Relaxed crystal structures

TiOBr (Pmmn), relaxed in PBE:
{"group": "Pmmn", "origin": 2, "cell": {"a": 3.395, "b": 4.092, "c": 9.042}, "sites": [["Ti", "2a", 0.25, 0.25, 0.0654], ["O", "2b", 0.25, 0.75, 0.0571], ["Br", "2b", 0.25, 0.75, 0.7145]]}

CrOBr (Pmmn), relaxed in PBE:
{"group": "Pmmn", "origin": 2, "cell": {"a": 3.307, "b": 3.903, "c": 9.278}, "sites": [["Cr", "2a", 0.25, 0.25, 0.0868], ["O", "2b", 0.25, 0.75, 0.0436], ["Br", "2b", 0.25, 0.75, 0.7133]]}

GdOBr (P4/nmm), relaxed in PBE:
{"group": "P4/nmm", "origin": 2, "cell": {"a": 3.898, "c": 9.386}, "sites": [["Gd", "2c", 0.25, 0.25, 0.1245], ["O", "2a", 0.75, 0.25, 0], ["Br", "2c", 0.25, 0.25, 0.698]]}

EuOBr (P4/nmm), relaxed in PBE:
{"group": "P4/nmm", "origin": 2, "cell": {"a": 3.917, "c": 9.303}, "sites": [["Eu", "2c", 0.25, 0.25, 0.1302], ["O", "2a", 0.75, 0.25, 0], ["Br", "2c", 0.25, 0.25, 0.6921]]}

Eu4O3Br2 (P-3m1), relaxed in PBE:
{"group": "P-3m1", "cell": {"a": 3.747, "c": 16.538}, "sites": [["O", "1a", 0, 0, 0], ["Eu", "2d", "1/3", "2/3", 0.0853], ["O", "2d", "2/3", "1/3", 0.1724], ["Eu", "2c", 0, 0, 0.2553], ["Br", "2d", "1/3", "2/3", 0.3747]]}

Eu2O2Br (I4/mmm), relaxed in PBE:
{"group": "I4/mmm", "cell": {"a": 4.08, "c": 13.105}, "sites": [["Eu", "4e", 0, 0, 0.3321], ["O", "4d", 0, 0.5, 0.25], ["Br", "2a", 0, 0, 0]]}

Eu3O3Br2 (P4/nmm), relaxed in PBE:
{"group": "P4/nmm", "origin": 2, "cell": {"a": 4.041, "c": 21.897}, "sites": [["O", "2a", 0.75, 0.25, 0], ["Eu", "2c", 0.25, 0.25, 0.0503], ["Br", "2c", 0.75, 0.75, 0.1464], ["Eu", "2c", 0.25, 0.25, 0.2535], ["O", "4f", 0.75, 0.25, 0.2983], ["Eu", "2c", 0.75, 0.75, 0.3549], ["Br", "2c", 0.25, 0.25, 0.4261]]}

Eu3O3Br2 (R-3m), relaxed in PBE:
{"group": "R-3m", "cell": {"a": 3.969, "c": 77.147}, "sites": [["O", "6c", 0, 0, 0.3455], ["Eu", "6c", 0, 0, 0.685], ["Br", "6c", 0, 0, 0.0479], ["Eu", "6c", 0, 0, 0.4125], ["O", "6c", 0, 0, 0.7508], ["O", "6c", 0, 0, 0.4415], ["Eu", "6c", 0, 0, 0.7831], ["Br", "6c", 0, 0, 0.1414]]}

VOBr (Pmmn), relaxed in PBE:
{"group": "Pmmn", "origin": 2, "cell": {"a": 3.437, "b": 3.804, "c": 9.413}, "sites": [["V", "2a", 0.25, 0.25, 0.0919], ["O", "2b", 0.25, 0.75, 0.0406], ["Br", "2b", 0.25, 0.75, 0.7123]]}

Eu5O5Br3 (P3m1), relaxed in PBE:
{"group": "P3m1", "cell": {"a": 3.938, "c": 20.956}, "sites": [["Br", "1a", 0, 0, 0], ["Eu", "1b", "1/3", "2/3", 0.0934], ["O", "1c", "2/3", "1/3", 0.1242], ["O", "1b", "1/3", "2/3", 0.2128], ["Eu", "1c", "2/3", "1/3", 0.2314], ["Br", "1a", 0, 0, 0.3472], ["Eu", "1b", "1/3", "2/3", 0.4563], ["O", "1c", "2/3", "1/3", 0.4796], ["O", "1b", "1/3", "2/3", 0.5702], ["Eu", "1c", "2/3", "1/3", 0.5915], ["O", "1a", 0, 0, 0.6795], ["Eu", "1b", "1/3", "2/3", 0.7265], ["Br", "1c", "2/3", "1/3", 0.8171]]}

Eu7O7Br4 (R3m), relaxed in PBE:
{"group": "R3m", "cell": {"a": 3.949, "c": 85.469}, "sites": [["Br", "3a", 0, 0, 0], ["Eu", "3a", 0, 0, 0.6895], ["O", "3a", 0, 0, 0.3637], ["O", "3a", 0, 0, 0.7187], ["Eu", "3a", 0, 0, 0.3899], ["Br", "3a", 0, 0, 0.0849], ["Eu", "3a", 0, 0, 0.7783], ["O", "3a", 0, 0, 0.4508], ["O", "3a", 0, 0, 0.8061], ["Eu", "3a", 0, 0, 0.4782], ["Br", "3a", 0, 0, 0.1724], ["Eu", "3a", 0, 0, 0.8664], ["O", "3a", 0, 0, 0.5385], ["O", "3a", 0, 0, 0.8942], ["Eu", "3a", 0, 0, 0.5662], ["O", "3a", 0, 0, 0.2542], ["Eu", "3a", 0, 0, 0.9324], ["Br", "3a", 0, 0, 0.6212]]}

Eu7O7Br4 (R3m), relaxed in PBE:
{"group": "R3m", "cell": {"a": 3.967, "c": 86.629}, "sites": [["Br", "3a", 0, 0, 0], ["Eu", "3a", 0, 0, 0.6891], ["O", "3a", 0, 0, 0.3631], ["O", "3a", 0, 0, 0.7178], ["Eu", "3a", 0, 0, 0.3889], ["Br", "3a", 0, 0, 0.0835], ["Eu", "3a", 0, 0, 0.7764], ["O", "3a", 0, 0, 0.4488], ["O", "3a", 0, 0, 0.8038], ["Eu", "3a", 0, 0, 0.4757], ["Br", "3a", 0, 0, 0.1697], ["Eu", "3a", 0, 0, 0.8631], ["O", "3a", 0, 0, 0.535], ["O", "3a", 0, 0, 0.8918], ["Eu", "3a", 0, 0, 0.5625], ["O", "3a", 0, 0, 0.5893], ["Eu", "3a", 0, 0, 0.9328], ["Br", "3a", 0, 0, 0.288]]}
